Relaxed structures from a DFT study of HCOO adsorbed on Ru(10-11)

They can include metastable forms and reference structures, such as a clean host or a free molecule. Learned potentials proposed many of the starting structures, and made any amorphous part.

A slab (CHO2Ru56), relaxed in rev-vdW-DF2 with the first 28 atoms held:
60
Lattice="9.7555 0 0 -4.8777 9.4871 0 0 0 22.5" pbc="T T F"
Ru 3.493 0 6
Ru 8.371 1.355 6
Ru 3.493 2.711 6
Ru -1.385 4.066 6
Ru 3.493 5.421 6
Ru -1.385 6.777 6
Ru 3.493 8.132 6
Ru 0.866 0 6.343
Ru 5.743 1.355 6.343
Ru 0.866 2.711 6.343
Ru 5.744 4.066 6.343
Ru 0.866 5.421 6.343
Ru 5.744 6.777 6.343
Ru 0.866 8.132 6.343
Ru 7.241 0 8.058
Ru 2.363 1.355 8.058
Ru 7.241 2.711 8.058
Ru 2.363 4.066 8.058
Ru -2.515 5.421 8.058
Ru 2.363 6.777 8.058
Ru -2.515 8.132 8.058
Ru 4.614 0 8.401
Ru -0.264 1.355 8.401
Ru 4.614 2.711 8.401
Ru -0.264 4.066 8.401
Ru 4.614 5.421 8.401
Ru -0.264 6.777 8.401
Ru 4.614 8.132 8.401
Ru 6.105 1.365 10.148
Ru 1.225 5.429 10.149
Ru 6.103 6.786 10.149
Ru 1.23 0.007 10.158
Ru 1.23 2.719 10.157
Ru 6.106 4.071 10.152
Ru 1.228 8.144 10.152
Ru 8.367 0.005 10.48
Ru 3.455 1.361 10.518
Ru -1.387 2.72 10.48
Ru 3.469 4.062 10.494
Ru -1.398 5.433 10.483
Ru 3.478 6.778 10.482
Ru -1.407 8.148 10.494
Ru 5.039 0.008 12.143
Ru 0.12 1.361 12.133
Ru 5.04 2.716 12.142
Ru 0.139 4.08 12.139
Ru 5.012 5.42 12.143
Ru 0.132 6.79 12.145
Ru 5.017 8.13 12.138
Ru 7.235 1.363 12.424
Ru 7.234 4.079 12.426
Ru 2.344 5.449 12.422
Ru -2.533 6.762 12.423
Ru 2.355 8.134 12.425
Ru 2.385 2.739 12.503
Ru -2.492 9.472 12.503
O 2.445 0.233 14.565
O 2.457 2.499 14.566
C 2.453 1.365 15.133
H 2.461 1.365 16.238

A slab (CHO2Ru56), relaxed in rev-vdW-DF2 with the first 28 atoms held:
60
Lattice="9.7555 0 0 -4.8777 9.4871 0 0 0 22.5" pbc="T T F"
Ru 3.493 0 6
Ru 8.371 1.355 6
Ru 3.493 2.711 6
Ru -1.385 4.066 6
Ru 3.493 5.421 6
Ru -1.385 6.777 6
Ru 3.493 8.132 6
Ru 0.866 0 6.343
Ru 5.743 1.355 6.343
Ru 0.866 2.711 6.343
Ru 5.744 4.066 6.343
Ru 0.866 5.421 6.343
Ru 5.744 6.777 6.343
Ru 0.866 8.132 6.343
Ru 7.241 0 8.058
Ru 2.363 1.355 8.058
Ru 7.241 2.711 8.058
Ru 2.363 4.066 8.058
Ru -2.515 5.421 8.058
Ru 2.363 6.777 8.058
Ru -2.515 8.132 8.058
Ru 4.614 0 8.401
Ru -0.264 1.355 8.401
Ru 4.614 2.711 8.401
Ru -0.264 4.066 8.401
Ru 4.614 5.421 8.401
Ru -0.264 6.777 8.401
Ru 4.614 8.132 8.401
Ru 1.222 2.718 10.146
Ru 1.22 5.427 10.145
Ru 1.222 0.009 10.15
Ru 6.1 1.37 10.183
Ru 6.097 4.068 10.159
Ru 6.097 6.786 10.152
Ru 1.221 8.14 10.152
Ru 8.346 0.009 10.495
Ru 3.497 1.372 10.493
Ru 8.339 2.707 10.494
Ru 3.494 4.058 10.498
Ru -1.407 5.417 10.484
Ru 3.473 6.783 10.484
Ru -1.405 8.134 10.477
Ru 0.136 1.356 12.145
Ru 0.136 4.073 12.143
Ru 5.005 5.447 12.141
Ru 0.126 6.775 12.141
Ru 5.008 8.143 12.148
Ru 0.123 9.456 12.132
Ru 4.996 2.718 12.214
Ru 2.339 0.004 12.421
Ru 2.32 2.717 12.414
Ru 7.258 4.131 12.418
Ru 2.337 5.428 12.42
Ru -2.533 6.796 12.425
Ru 2.341 8.111 12.423
Ru 7.275 1.348 12.493
O 4.948 2.617 14.318
O 6.919 1.523 14.543
C 5.878 2.085 14.996
H 5.768 2.116 16.095

A slab (CHO2Ru56), relaxed in rev-vdW-DF2 with the first 28 atoms held:
60
Lattice="9.7555 0 0 -4.8777 9.4871 0 0 0 22.5" pbc="T T F"
Ru 3.493 0 6
Ru 8.371 1.355 6
Ru 3.493 2.711 6
Ru -1.385 4.066 6
Ru 3.493 5.421 6
Ru -1.385 6.777 6
Ru 3.493 8.132 6
Ru 0.866 0 6.343
Ru 5.743 1.355 6.343
Ru 0.866 2.711 6.343
Ru 5.744 4.066 6.343
Ru 0.866 5.421 6.343
Ru 5.744 6.777 6.343
Ru 0.866 8.132 6.343
Ru 7.241 0 8.058
Ru 2.363 1.355 8.058
Ru 7.241 2.711 8.058
Ru 2.363 4.066 8.058
Ru -2.515 5.421 8.058
Ru 2.363 6.777 8.058
Ru -2.515 8.132 8.058
Ru 4.614 0 8.401
Ru -0.264 1.355 8.401
Ru 4.614 2.711 8.401
Ru -0.264 4.066 8.401
Ru 4.614 5.421 8.401
Ru -0.264 6.777 8.401
Ru 4.614 8.132 8.401
Ru 1.225 0.006 10.149
Ru 6.104 1.366 10.149
Ru 6.112 4.079 10.128
Ru 6.114 6.779 10.128
Ru 1.22 2.726 10.16
Ru 1.212 5.429 10.173
Ru 1.22 8.132 10.161
Ru 8.345 0.004 10.478
Ru 3.471 1.362 10.479
Ru 8.35 2.717 10.486
Ru 3.471 4.071 10.475
Ru -1.415 5.426 10.49
Ru 3.472 6.784 10.476
Ru -1.403 8.136 10.492
Ru 5.013 0.02 12.135
Ru 0.137 1.347 12.131
Ru 5.029 2.724 12.137
Ru 5.007 5.427 12.131
Ru 5.03 8.134 12.137
Ru 0.16 4.063 12.18
Ru 0.161 6.787 12.182
Ru 2.344 0.033 12.421
Ru 7.222 1.338 12.42
Ru 2.375 2.709 12.426
Ru 2.394 5.426 12.434
Ru 2.372 8.147 12.424
Ru 7.169 4.03 12.528
Ru -2.588 6.832 12.53
O -1.025 4.259 13.966
O -1.024 6.584 13.965
C -1.605 5.422 14.253
H -2.253 5.423 15.14

A slab (CHO2Ru56), relaxed in rev-vdW-DF2 with the first 28 atoms held:
60
Lattice="9.7555 0 0 -4.8777 9.4871 0 0 0 22.5" pbc="T T F"
Ru 3.493 0 6
Ru 8.371 1.355 6
Ru 3.493 2.711 6
Ru -1.385 4.066 6
Ru 3.493 5.421 6
Ru -1.385 6.777 6
Ru 3.493 8.132 6
Ru 0.866 0 6.343
Ru 5.743 1.355 6.343
Ru 0.866 2.711 6.343
Ru 5.744 4.066 6.343
Ru 0.866 5.421 6.343
Ru 5.744 6.777 6.343
Ru 0.866 8.132 6.343
Ru 7.241 0 8.058
Ru 2.363 1.355 8.058
Ru 7.241 2.711 8.058
Ru 2.363 4.066 8.058
Ru -2.515 5.421 8.058
Ru 2.363 6.777 8.058
Ru -2.515 8.132 8.058
Ru 4.614 0 8.401
Ru -0.264 1.355 8.401
Ru 4.614 2.711 8.401
Ru -0.264 4.066 8.401
Ru 4.614 5.421 8.401
Ru -0.264 6.777 8.401
Ru 4.614 8.132 8.401
Ru 1.226 8.14 10.142
Ru 1.223 0.005 10.164
Ru 6.097 1.364 10.15
Ru 1.218 2.718 10.155
Ru 6.094 4.074 10.155
Ru 1.22 5.43 10.151
Ru 6.101 6.787 10.164
Ru 3.466 1.353 10.498
Ru 8.35 2.724 10.482
Ru 3.47 4.066 10.481
Ru -1.41 5.436 10.496
Ru 3.498 6.791 10.493
Ru -1.409 8.136 10.479
Ru 3.496 9.485 10.493
Ru 5.021 0.012 12.137
Ru 0.131 1.381 12.141
Ru 5.008 2.714 12.148
Ru 0.126 4.075 12.149
Ru 5.01 5.408 12.141
Ru 0.146 6.778 12.139
Ru 4.965 8.139 12.2
Ru 7.221 1.37 12.421
Ru 2.341 2.731 12.426
Ru 7.218 4.061 12.427
Ru 2.343 5.421 12.421
Ru 2.314 8.14 12.409
Ru 2.393 0.019 12.455
Ru -2.487 6.769 12.454
O -2.536 8.12 14.281
O 4.959 8.143 14.33
C -3.674 8.141 14.89
H -3.643 8.159 15.994

A slab (CHO2Ru56), relaxed in rev-vdW-DF2 with the first 28 atoms held:
60
Lattice="9.7555 0 0 -4.8777 9.4871 0 0 0 22.5" pbc="T T F"
Ru 3.493 0 6
Ru 8.371 1.355 6
Ru 3.493 2.711 6
Ru -1.385 4.066 6
Ru 3.493 5.421 6
Ru -1.385 6.777 6
Ru 3.493 8.132 6
Ru 0.866 0 6.343
Ru 5.743 1.355 6.343
Ru 0.866 2.711 6.343
Ru 5.744 4.066 6.343
Ru 0.866 5.421 6.343
Ru 5.744 6.777 6.343
Ru 0.866 8.132 6.343
Ru 7.241 0 8.058
Ru 2.363 1.355 8.058
Ru 7.241 2.711 8.058
Ru 2.363 4.066 8.058
Ru -2.515 5.421 8.058
Ru 2.363 6.777 8.058
Ru -2.515 8.132 8.058
Ru 4.614 0 8.401
Ru -0.264 1.355 8.401
Ru 4.614 2.711 8.401
Ru -0.264 4.066 8.401
Ru 4.614 5.421 8.401
Ru -0.264 6.777 8.401
Ru 4.614 8.132 8.401
Ru 6.102 1.364 10.126
Ru 6.103 4.069 10.148
Ru 1.224 8.145 10.149
Ru 1.225 0.019 10.16
Ru 1.225 2.709 10.156
Ru 1.222 5.429 10.152
Ru 6.098 6.786 10.153
Ru 8.359 0.029 10.518
Ru 3.485 1.362 10.48
Ru 8.36 2.695 10.521
Ru 3.47 4.071 10.483
Ru -1.404 5.425 10.479
Ru 3.473 6.785 10.479
Ru -1.407 8.142 10.482
Ru 5.029 0.005 12.137
Ru 5.027 2.719 12.136
Ru 0.143 4.09 12.138
Ru 5.009 5.426 12.143
Ru 0.125 6.783 12.142
Ru 5.019 8.12 12.139
Ru 0.131 1.363 12.222
Ru 2.386 2.736 12.424
Ru 7.22 4.103 12.422
Ru 2.347 5.438 12.424
Ru -2.532 6.776 12.425
Ru 2.341 8.106 12.421
Ru -2.489 9.473 12.426
Ru 7.226 1.363 12.509
O 0.126 1.359 14.327
O 7.628 1.348 14.555
C 8.81 1.351 15.005
H 8.923 1.345 16.105
